Relaxed structures: amorphous Ge30As20Te37S13

A learned potential made each cell by melting and quenching, and DFT then relaxed it at 0 K.

A cell of the glass, with its volume free (20 As, 30 Ge, 13 S and 37 Te atoms), relaxed in r2SCAN+rVV10:
100
Lattice="14.482 0 0 0 14.482 0 0 0 14.482" pbc="T T T"
S 0.876 11.736 0.011
As 9.783 11.809 0.205
Ge 10.156 14.315 0.169
Ge 7.37 2.817 0.384
As 3.791 6.314 0.391
Te 7.858 5.367 0.633
Te 1.397 1.363 0.739
Te 4.775 2.454 0.843
Ge 1.183 3.964 1.049
Ge 14.47 10.09 1.198
S 12.053 14.156 1.417
Te 13.261 4.656 1.715
Te 7.408 9.056 1.747
S 1.716 8.732 1.768
Te 8.676 1.168 1.939
Ge 8.04 11.641 1.935
As 5.943 12.974 1.928
As 4.436 11.027 2.326
Te 2.46 12.692 2.478
As 11.76 9.259 2.886
Te 2.704 4.516 3.074
S 13.424 10.752 3.091
Ge 13.341 3.243 3.932
S 9.092 12.064 3.882
Ge 11.036 0.448 3.987
S 0.148 1.378 3.968
Te 5.127 7.251 4.002
Te 3.648 0.169 4.226
S 11.233 2.773 4.369
As 5.828 13.206 4.394
Te 6.655 2.85 4.485
Ge 10.187 10.222 4.527
Ge 5.205 10.143 4.694
Ge 1.183 5.732 4.822
Te 12.457 7.489 4.762
As 0.517 8.15 4.799
As 13.349 14.274 4.936
Te 8.81 8.197 5.357
S 3.027 10.602 5.399
Ge 7.315 0.453 5.474
S 14.034 4.446 5.702
As 3.368 3.074 5.94
As 8.216 4.146 6.164
Ge 5.07 6.381 6.388
As 10.407 0.39 6.595
Te 11.591 11.08 6.594
As 3.111 14.036 6.82
Te 2.612 5.394 7.058
S 7.718 11.906 7.085
As 12.829 0.789 7.169
As 1.84 1.686 7.34
Te 0.701 8.334 7.42
Ge 2.991 9.676 7.405
Ge 10.452 8.551 7.513
Ge 9.706 12.72 7.587
Te 5.542 0.273 7.696
Ge 9.212 2.313 7.655
Ge 4.944 2.866 7.8
As 6.518 4.844 7.837
Te 11.285 5.842 7.927
Te 5.277 8.463 7.929
Te 13.982 13.209 8.364
S 7.851 1.709 9.314
Te 11.007 3.34 9.318
Te 2.949 11.381 9.342
Te 8.523 8.849 9.404
Ge 7.529 11.57 9.43
Te 2.956 2.662 9.542
S 9.63 12.612 9.775
Te 12.472 9.248 10.102
Ge 12.259 6.635 10.23
Ge 8.244 3.82 10.468
Te 14.424 5.263 10.537
Te 3.243 7.472 10.756
Ge 4.709 9.73 10.76
Ge 14.379 13.712 10.916
As 14.371 1.727 11.127
Te 5.327 4.266 11.509
As 10.196 9.029 11.481
Te 2.585 13.487 11.799
Te 10.469 6.413 12.089
Te 5.42 14.342 12.057
Ge 10.639 0.604 12.242
Te 12.239 12.645 12.155
As 1.294 8.317 12.252
S 6.863 7.768 12.431
Te 8.249 2.033 12.536
Ge 14.298 10.748 12.506
Ge 1.927 1.408 12.619
Ge 4.366 2.086 12.768
Te 8.017 11.532 12.779
As 0.209 6.231 12.985
Te 12.672 2.206 13.086
As 2.271 4.902 13.505
Ge 5.873 5.999 13.509
Te 4.199 10.521 13.474
Ge 6.645 9.546 13.802
Te 12.816 9.012 14.058
Ge 2.718 8.446 14.237
Ge 13.621 14.211 14.175

A cell of the glass, with its volume free (20 As, 30 Ge, 13 S and 37 Te atoms), relaxed in r2SCAN+rVV10:
100
Lattice="14.4591 0 0 0 14.4591 0 0 0 14.4591" pbc="T T T"
As 6.756 9.452 0.132
Te 13.024 11.45 0.055
Ge 3.027 1.898 0.172
S 5.29 2.413 0.174
Te 11.054 3.38 0.21
As 10.536 7.347 0.166
S 2.953 8.294 0.212
Te 3.04 12.384 0.274
Te 10.274 14.091 0.372
As 7.699 5.176 0.451
S 13.828 0.783 0.705
Te 0.223 4.815 0.805
As 0.948 8.836 1.04
Te 6.376 13.53 1.088
Ge 0.884 11.347 1.284
As 11.644 5.617 1.582
As 8.496 7.199 1.644
Ge 11.814 1.169 1.969
Ge 6.395 11.099 1.999
Ge 8.608 14.195 2.306
Te 2.216 1.282 2.62
Te 12.438 8.78 2.834
S 8.691 1.888 2.871
S 4.439 10.746 3.002
Te 9.563 5.517 3.404
Te 8.585 10.556 3.374
As 5.703 3.742 3.597
Te 0.583 12.338 3.671
Te 1.948 5.512 3.868
Te 6.166 7.545 3.929
Te 11.612 13.249 4.091
Ge 4.077 2.067 4.222
Ge 12.843 10.942 4.185
Te 13.767 2.199 4.275
Te 5.8 0.043 4.412
As 8.996 12.914 4.42
Ge 7.44 2.256 4.866
Te 2.042 9.486 5.036
Ge 4.78 9.891 5.134
Ge 5.6 5.422 5.375
Ge 11.912 7.959 5.381
Ge 1.094 3.662 5.47
Ge 8.421 7.192 5.489
As 12.174 3.744 5.734
Ge 2.153 7.095 5.892
S 3.252 12.867 6.051
S 12.407 10.08 6.18
S 7.618 5.186 6.366
Te 3.001 2.304 6.569
Ge 5.188 13.816 6.862
Te 14.216 7.015 7.048
As 11.299 1.924 7.234
As 14.032 4.42 7.279
Te 6.906 11.872 7.262
Te 4.158 6.309 7.392
S 0.051 12.11 7.494
S 10.6 5.556 7.697
Te 9.407 9.226 7.97
Ge 2.201 12.482 7.978
As 13.509 1.378 8.207
Te 10.768 12.621 8.175
Te 6.466 1.706 8.515
Ge 10.421 3.613 8.846
Ge 13.2 13.41 8.809
Te 3.315 10.309 8.894
Ge 9.704 6.97 9.186
S 2.435 14.14 9.448
As 5.552 11.556 9.469
Ge 4.725 14.026 9.516
Ge 8.053 3.402 9.693
Te 7.28 5.969 9.702
Ge 9.435 14.398 9.759
As 10.815 10.24 9.999
Ge 12.988 2.119 10.494
Te 4.001 3.309 10.613
S 11.777 3.977 10.613
Te 3.779 7.244 10.933
As 6.783 9.341 10.911
Te 1.173 6.334 10.951
Te 11.205 7.623 11.134
S 8.168 12.969 11.073
Ge 8.785 10.812 11.385
Te 13.557 12.836 11.365
Te 1.139 10.14 11.626
Te 11.523 0.274 11.717
As 0.393 2.184 12.065
Ge 1.949 4.116 12.055
Ge 7.529 7.191 12.14
Te 8.129 2.606 12.175
Te 5 14.087 12.204
Ge 5.556 2.185 12.425
Ge 3.392 9.207 12.659
As 5.515 10.546 12.707
Ge 2.338 14.362 12.979
As 9.366 5.798 13.088
Te 5.634 6.061 13.537
As 13.938 9.192 13.465
Te 9.054 10.623 14.006
Ge 13.616 2.744 14.138
As 2.622 4.366 14.394

A cell of the glass, with its volume free (20 As, 30 Ge, 13 S and 37 Te atoms), relaxed in r2SCAN+rVV10:
100
Lattice="14.333 0 0 0 14.333 0 0 0 14.333" pbc="T T T"
Ge 3.638 11.03 0.016
Te 9.747 9.906 0.06
Te 5.909 3.409 0.311
Ge 13.186 7.597 0.254
As 14.27 9.912 0.275
As 2.258 9.128 0.904
Ge 10.726 7.603 0.953
As 6.571 13.694 1.087
Te 2.866 0.985 1.2
Te 0.638 5.846 1.232
Te 11.784 3.345 1.271
As 10.526 13.746 1.343
Ge 0.412 3.029 1.42
Te 5.335 7.303 1.494
Te 4.712 12.153 2.172
As 8.513 12.607 2.244
Te 0.864 12.347 2.302
As 4.492 2.696 2.486
As 8.266 2.567 2.765
Ge 6.307 1.063 2.851
Ge 11.191 1.226 2.868
As 9.82 7.095 3.215
S 13.197 8.927 3.345
Te 7.948 8.933 3.459
S 13.188 0.834 3.789
Ge 0.02 5.849 3.909
Ge 13.63 11.086 3.882
Te 7.203 4.645 3.953
Te 1.397 3.454 4.138
S 11.572 11.987 4.134
As 12.038 4.72 4.233
Te 3.938 6.347 4.412
Ge 8.447 13.679 4.488
As 9.562 1.607 4.655
Ge 11.397 8.322 4.66
S 6.298 14.274 4.807
Ge 13.375 2.744 5.015
Te 1.818 13.379 5.104
Te 1.777 7.643 5.597
As 7.127 7.521 5.677
Ge 10.741 10.544 5.662
Te 4.523 11.026 5.7
S 4.737 2.63 5.785
As 0.561 11.274 5.965
Te 12.34 6.398 6.301
Te 8.596 11.853 6.375
Ge 7.377 3.538 6.534
Ge 4.311 4.761 6.497
As 11.713 0.109 6.892
S 8.978 7.885 6.869
As 5.693 9.132 7.074
Ge 13.125 12.392 7.216
As 4.469 1.178 7.508
Te 13.542 1.939 7.52
S 6.206 5.26 7.607
Ge 3.36 8.32 7.632
S 11.946 10.507 7.574
Te 9.831 4.281 7.699
As 2.222 4.607 7.776
As 2.205 13.729 7.942
Ge 3.667 11.754 8.072
Te 6.982 1.095 8.514
S 2.532 9.992 8.915
Ge 3.331 2.795 9.027
Ge 9.008 6.7 8.955
S 11.263 7.32 9.195
S 5.485 12.084 9.336
Te 10.631 13.992 9.256
Te 0.21 12.655 9.394
Te 2.822 6.526 9.481
Ge 6.271 9.956 9.549
Ge 9.544 2.443 9.723
Te 8.822 10.537 10.116
Ge 12.964 0.793 10.318
S 4.82 3.736 10.372
Te 1.65 1.543 10.594
Ge 6.108 1.98 10.83
Te 11.697 3.323 11.21
Ge 11.271 8.209 11.248
Te 12.398 10.765 11.217
Ge 4.646 8.765 11.308
Te 8.102 3.178 11.902
Te 5.955 6.419 11.99
Ge 8.942 8.678 12.039
S 4.887 0.562 12.107
Te 13.139 6.671 12.165
As 0.473 9.981 12.186
Te 9.262 13.134 12.386
Te 1.878 3.546 12.495
Te 2.031 12.16 12.5
Te 13.338 0.098 12.98
Te 2.465 7.784 13.007
Te 5.824 10.435 13.086
Ge 11.448 1.853 13.376
Ge 3.937 2.124 13.443
Ge 11.555 12.029 13.551
Ge 7.322 7.723 13.883
As 4.17 5.901 13.977
As 9.292 0.839 14.057
Te 9.277 5.769 14.124

A cell of the glass, with its volume free (20 As, 30 Ge, 13 S and 37 Te atoms), relaxed in r2SCAN+rVV10:
100
Lattice="14.3526 0 0 0 14.3526 0 0 0 14.3526" pbc="T T T"
Ge 9.863 13.17 0.139
S 13.433 0.319 0.25
Te 7.216 1.669 0.226
As 12.314 12.746 0.387
Te 1.15 8.324 0.646
Ge 0.6 10.98 0.575
Te 3.112 12.123 0.587
Te 10.714 3.141 0.724
As 3.564 2.123 0.803
Te 5.34 9.222 0.846
Te 7.218 5.426 1.208
Te 11.339 5.764 1.534
Ge 5.578 3.398 1.574
As 7.022 12.069 1.603
Ge 12.755 1.84 1.775
As 0.216 3.519 1.887
As 8.37 13.982 1.926
Te 3.226 5.531 1.978
S 12.147 8.932 2.017
Ge 10.121 9.892 2.01
Ge 5.39 7.018 2.263
As 8.627 8.06 2.761
Ge 12.32 12.558 2.833
Te 1.967 0.3 2.938
Ge 13.212 5.016 3.234
Te 0.207 11.204 3.501
Ge 4.012 11.476 3.501
S 10.373 11.608 3.463
S 6.26 11.948 3.746
S 5.645 0.838 3.822
Ge 1.331 2.606 3.86
Te 12.115 0.535 3.98
As 5.714 3.09 4.056
Ge 3.37 3.961 4.111
As 10.105 6.563 4.064
Te 0.035 7.117 4.09
Ge 11.997 8.25 4.254
Te 3.475 8.977 4.497
As 5.592 7.494 4.671
As 7.557 9.051 4.8
Ge 1.027 13.373 5.034
Te 12.209 3.846 5.363
As 8.86 14.059 5.677
S 3 5.387 5.809
Ge 5.071 0.107 5.891
As 0.083 2.592 5.999
Te 3.376 12.377 6.066
Te 8.266 2.155 6.52
Te 8.827 7.536 6.553
S 10.119 10.913 6.626
S 3.716 1.731 6.71
Ge 11.652 9.09 6.733
Ge 13.229 13.088 6.704
Ge 1.388 4.43 7.067
Te 14.114 10.451 7.052
Ge 10.628 13.172 7.32
As 7.048 13.888 7.317
Te 5.978 4.902 7.527
Te 6.67 11.093 7.471
Te 14.032 6.203 7.889
Te 3.081 8.305 7.955
S 11.439 1.866 8.075
Ge 4.574 2.892 8.459
S 14.303 14.131 8.469
Ge 9.101 10.449 8.752
Ge 9.31 2.162 9.065
Te 9.607 4.982 9.188
S 9.4 12.944 9.348
Te 2.306 3.666 9.416
As 4.945 11.643 9.369
Ge 14.077 9.326 9.49
Ge 12.652 0.769 9.59
As 1.28 7.363 9.652
Ge 7.044 5.535 9.8
Te 11.691 8.263 9.772
Ge 4.489 9.271 9.893
Te 5.885 1.284 10.034
Te 6.899 8.151 10.324
Ge 11.173 13.479 10.737
As 12.618 4.537 10.752
Te 2.321 13.774 11.016
Te 13.601 2.22 11.534
Te 0.03 10.981 11.516
S 11.932 11.576 11.581
As 10.271 4.39 11.71
As 2.793 9.749 11.655
Te 6.152 12.061 11.722
Ge 4.109 1.078 11.973
Te 6.598 4.312 12.005
As 12.214 7.983 12.432
Ge 3.596 11.937 12.371
Te 9.671 0.419 12.45
Te 13.855 5.945 12.622
Te 9.885 6.76 12.766
Te 2.815 3.148 12.91
S 4.043 6.511 12.856
Ge 6.366 6.842 13.067
Ge 3.342 8.445 13.668
Te 9.385 10.592 13.956
As 4.997 0.279 14.185

A cell of the glass, with its volume free (20 As, 30 Ge, 13 S and 37 Te atoms), relaxed in r2SCAN+rVV10:
100
Lattice="14.5193 0 0 0 14.5193 0 0 0 14.5193" pbc="T T T"
Te 12.451 5.915 0.031
S 11.535 2.236 0.07
S 9.105 10.839 0.173
S 11.855 13.07 0.15
Ge 2.646 1.052 0.251
As 5.722 13.652 0.511
As 12.994 9.977 0.683
Ge 9.684 12.907 0.791
Ge 13.5 1.6 0.878
Ge 5.591 3.449 0.975
Ge 6.997 10.654 1.031
Ge 6.728 8.177 1.077
Ge 2.447 3.328 1.295
Te 14.444 3.944 1.628
Ge 13.403 7.782 1.683
Te 2.415 9.573 1.679
As 9.047 7.632 1.766
Te 3.37 13.73 2.006
Ge 8.591 5.244 2.096
As 1.261 7.354 2.421
Ge 12.315 13.145 2.394
As 4.999 7.211 2.642
S 13.442 0.502 2.875
Te 7.1 1.49 2.927
As 13.362 10.973 2.946
Te 6.831 12.364 2.956
S 10.127 13.279 2.967
Te 10.481 3.926 3.291
Te 6.217 4.968 3.303
As 11.108 10.037 3.384
As 11.731 7.666 3.511
Ge 4.69 0.867 3.675
Te 3.036 2.889 3.844
S 7.881 9.095 4.241
Ge 5.766 8.466 4.623
As 4.488 10.589 4.797
Ge 1.148 8.031 4.855
Ge 8.363 1.991 5.304
Ge 7.959 11.228 5.255
Ge 13.284 7.491 5.379
S 4.808 14.037 5.411
Ge 10.773 4.963 5.704
Te 2.583 6.105 5.85
As 10.666 10.614 5.798
Te 12.48 12.49 5.82
Te 2.072 10.216 5.891
Ge 11.151 0.256 6.039
Te 13.371 4.967 5.989
As 9.616 7.05 6.547
S 5.984 7.269 6.526
Te 8.633 14.095 6.492
Te 6.292 3.009 6.761
As 5.841 11.255 6.755
Ge 4.251 0.922 7.213
As 9.836 3.397 7.419
Te 11.755 8.381 7.357
Ge 6.018 9.064 7.901
Te 1.289 3.101 7.989
Te 1.874 13.854 8.003
As 12.095 2.859 8.248
Ge 2.43 6.884 8.339
As 11.444 0.553 8.633
Ge 9.34 5.553 8.56
S 0.465 7.92 8.6
Te 9.056 11.559 8.61
S 5.688 14.43 8.845
Ge 6.952 1.748 8.989
Te 6.825 5.702 9.433
Te 8.173 9.075 9.487
As 1.355 11.682 9.502
Te 4.114 8.465 9.615
As 13.475 12.321 9.586
As 2.364 4.765 9.707
Ge 9.217 0.836 9.785
Ge 0.772 1.453 10.016
As 13.142 0.119 10.369
Ge 3.121 0.351 10.37
As 0.198 5.644 10.462
Te 11.045 6.024 10.483
Ge 11.724 3.523 10.565
Ge 0.746 8.921 10.787
Te 6.163 3.424 10.893
Te 8.601 13.118 11.044
Te 12.552 8.945 11.134
S 9.909 2.366 11.439
Te 2.613 12.573 11.612
Te 14.045 3.382 11.841
S 1.248 6.921 11.962
Te 12.806 11.517 11.964
Ge 8.184 6.054 12.47
Ge 11.055 0.592 12.984
Te 4.611 0.819 13.071
Te 6.106 7.658 13.152
Te 0.442 0.215 13.691
Te 8.418 0.186 13.938
Te 10.16 7.543 13.896
S 5.584 11.646 14.035
Te 0.777 10.442 14.084
Te 8.075 4.01 14.361
Te 3.702 5.109 14.404

A cell of the glass, with its volume free (20 As, 30 Ge, 13 S and 37 Te atoms), relaxed in r2SCAN+rVV10:
100
Lattice="14.3692 0 0 0 14.3692 0 0 0 14.3692" pbc="T T T"
As 1.598 5.224 0.106
As 10.218 4.175 0.249
As 5.565 9.577 0.163
Ge 11.938 5.931 0.346
Ge 11.474 11.454 0.353
Te 11.368 14.214 0.568
Ge 12.59 2.525 0.699
Te 0.823 1.433 0.826
As 3.008 7.114 0.824
S 11.446 8.027 1.011
Ge 13.529 8.906 1.224
Te 8.946 10.767 1.756
S 13.231 11.028 1.834
Te 14.005 5.157 1.938
Te 4.701 3.512 2.04
Te 2.651 12.312 2.005
Te 8.64 4.716 2.219
Ge 6.255 13.376 2.427
Te 8.104 0.763 2.545
Ge 4.29 6.026 2.635
S 6.139 7.283 2.692
S 11.864 2.527 2.881
As 0.321 7.595 2.93
As 0.314 0.004 2.979
Ge 12.193 0.335 3.125
Ge 9.647 7.049 3.344
As 4.063 14.122 3.319
Te 7.115 11.254 3.807
Te 2.192 9.665 3.859
Te 1.2 2.137 4.15
S 11.519 5.807 4.153
Ge 12.898 7.476 4.677
Ge 5.83 8.162 4.847
Te 11.432 9.617 4.87
Ge 8.484 0.22 5.16
Te 11.089 13.664 5.181
Te 3.75 6.115 5.302
Te 8.882 2.857 5.454
As 4.517 12.998 5.516
Te 4.979 2.563 5.585
Te 8.147 6.697 5.756
Ge 2.61 11.49 5.763
Ge 1.977 8.041 5.935
Te 0.361 12.888 5.967
As 0.225 4.712 6.23
As 1.099 1.013 6.549
Ge 3.536 0.65 6.698
Ge 9.836 8.538 6.667
As 14.163 7.109 6.8
Te 12.437 3.499 7.102
Te 8.609 10.659 7.517
Te 3.133 9.712 7.646
S 6.713 13.94 7.602
As 8.346 3.279 7.925
Te 5.756 3.897 7.862
Te 13.191 10.805 7.958
Te 1.92 4.097 8.126
As 10.873 7.186 8.52
As 6.958 8.832 8.688
S 3.667 0.669 8.921
Ge 7.791 1.066 8.851
Ge 4.876 13.056 8.872
Te 13.777 0.324 9.229
Te 9.959 14.056 9.271
Ge 12.119 4.573 9.521
Ge 8.772 7.509 9.914
Te 12.217 8.972 9.92
Ge 14.162 12.231 9.922
Ge 7.651 11.955 9.992
Ge 0.273 4.562 10.155
S 6.145 10.07 10.294
Te 2.264 11.56 10.469
Te 7.659 5.284 10.732
As 1.162 6.863 10.686
Ge 6.561 1.183 11.038
Te 3.698 6.338 10.979
S 5.838 13.342 11.055
Te 11.481 2.724 11.461
Ge 13.742 1.436 11.607
S 0.962 3.052 11.73
Te 4.531 2.672 11.757
Ge 10.331 0.14 11.927
Te 12.67 11.746 11.993
Te 9.855 8.406 12.115
Te 9.131 11.809 12.305
Te 2.347 13.678 12.296
S 12.751 5.971 12.648
As 6.271 7.963 12.81
Te 8.222 1.448 12.973
Ge 0.421 6.816 12.988
S 3.923 10.322 13.167
As 8.216 5.131 13.359
Ge 13.987 13.924 13.388
Ge 4.602 6.228 13.473
S 0.301 8.967 13.676
As 5.638 3.915 13.89
As 8.31 7.456 14.078
Ge 7.309 11.333 14.125
Ge 3.871 12.359 14.073
As 6.063 13.442 14.358
